Relaxed crystal structures

Cs3PO4 (Pnma), relaxed in r2SCAN:
{"group": "Pnma", "cell": {"a": 12.685, "b": 8.867, "c": 6.219}, "sites": [["Cs", "8d", 0.1412, 0.008, 0.8327], ["Cs", "4c", 0.4101, 0.25, 0.8593], ["P", "4c", 0.1506, 0.25, 0.3232], ["O", "4c", 0.2273, 0.25, 0.1275], ["O", "4c", 0.2182, 0.25, 0.5324], ["O", "8d", 0.0815, 0.1057, 0.3164]]}

Cs8Ta6O19 (I4/m), relaxed in r2SCAN:
{"group": "I4/m", "cell": {"a": 9.955, "c": 14.01}, "sites": [["Cs", "16i", 0.4181, 0.7843, 0.149], ["Ta", "4e", 0, 0, 0.167], ["Ta", "8h", 0.2126, 0.1078, 0], ["O", "2a", 0, 0, 0], ["O", "4e", 0, 0, 0.2966], ["O", "8h", 0.3673, 0.2036, 0], ["O", "8h", 0.2622, 0.9171, 0], ["O", "16i", 0.1747, 0.0911, 0.1395]]}

TlPO3 (P-421c), relaxed in r2SCAN:
{"group": "P-42_1c", "cell": {"a": 7.868, "c": 11.874}, "sites": [["Tl", "8e", 0.5669, 0.2758, 0.1734], ["P", "8e", 0.2349, 0.0911, 0.0353], ["O", "8e", 0.0543, 0.1861, 0.0543], ["O", "8e", 0.281, 0.016, 0.1467], ["O", "8e", 0.3568, 0.2094, 0.9801]]}

TlPO3 (P-421c), relaxed in r2SCAN:
{"group": "P-42_1c", "cell": {"a": 7.613, "c": 11.149}, "sites": [["Tl", "4c", 0, 0, 0.167], ["Tl", "4d", 0, 0.5, 0.2251], ["P", "8e", 0.1531, 0.2201, 0.4675], ["O", "8e", 0.0563, 0.8024, 0.4466], ["O", "8e", 0.1177, 0.3079, 0.037], ["O", "8e", 0.1982, 0.7697, 0.6547]]}

CsPO3 (P-421c), relaxed in r2SCAN:
{"group": "P-42_1c", "cell": {"a": 8.067, "c": 11.431}, "sites": [["Cs", "4c", 0, 0, 0.1699], ["Cs", "4d", 0, 0.5, 0.2496], ["P", "8e", 0.1533, 0.205, 0.4701], ["O", "8e", 0.0461, 0.8103, 0.4482], ["O", "8e", 0.1455, 0.307, 0.0402], ["O", "8e", 0.1867, 0.7752, 0.6493]]}

RbPO3 (P-421c), relaxed in r2SCAN:
{"group": "P-42_1c", "cell": {"a": 7.709, "c": 10.979}, "sites": [["Rb", "4c", 0, 0, 0.1667], ["Rb", "4d", 0, 0.5, 0.2416], ["P", "8e", 0.1545, 0.216, 0.4648], ["O", "8e", 0.0548, 0.8022, 0.4471], ["O", "8e", 0.1231, 0.3023, 0.0322], ["O", "8e", 0.1921, 0.777, 0.6609]]}

TlPO3 (P212121), relaxed in r2SCAN:
{"group": "P2_12_12_1", "cell": {"a": 7.623, "b": 7.627, "c": 22.325}, "sites": [["Tl", "4a", 0.2634, 0.0273, 0.7074], ["Tl", "4a", 0.2648, 0.0027, 0.0413], ["Tl", "4a", 0.2411, 0.5215, 0.7373], ["Tl", "4a", 0.2642, 0.5087, 0.9871], ["P", "4a", 0.4015, 0.2326, 0.8564], ["P", "4a", 0.096, 0.7927, 0.8611], ["P", "4a", 0.4692, 0.8626, 0.8909], ["P", "4a", 0.0303, 0.1674, 0.8914], ["O", "4a", 0.3041, 0.8161, 0.8489], ["O", "4a", 0.1917, 0.2107, 0.8475], ["O", "4a", 0.054, 0.9594, 0.9029], ["O", "4a", 0.4474, 0.0721, 0.9004], ["O", "4a", 0.8666, 0.2045, 0.8574], ["O", "4a", 0.6298, 0.8227, 0.8556], ["O", "4a", 0.4431, 0.3972, 0.8892], ["O", "4a", 0.061, 0.6338, 0.8979], ["O", "4a", 0.4487, 0.7882, 0.9524], ["O", "4a", 0.0536, 0.248, 0.9519], ["O", "4a", 0.0137, 0.8089, 0.8008], ["O", "4a", 0.4752, 0.2057, 0.7951]]}
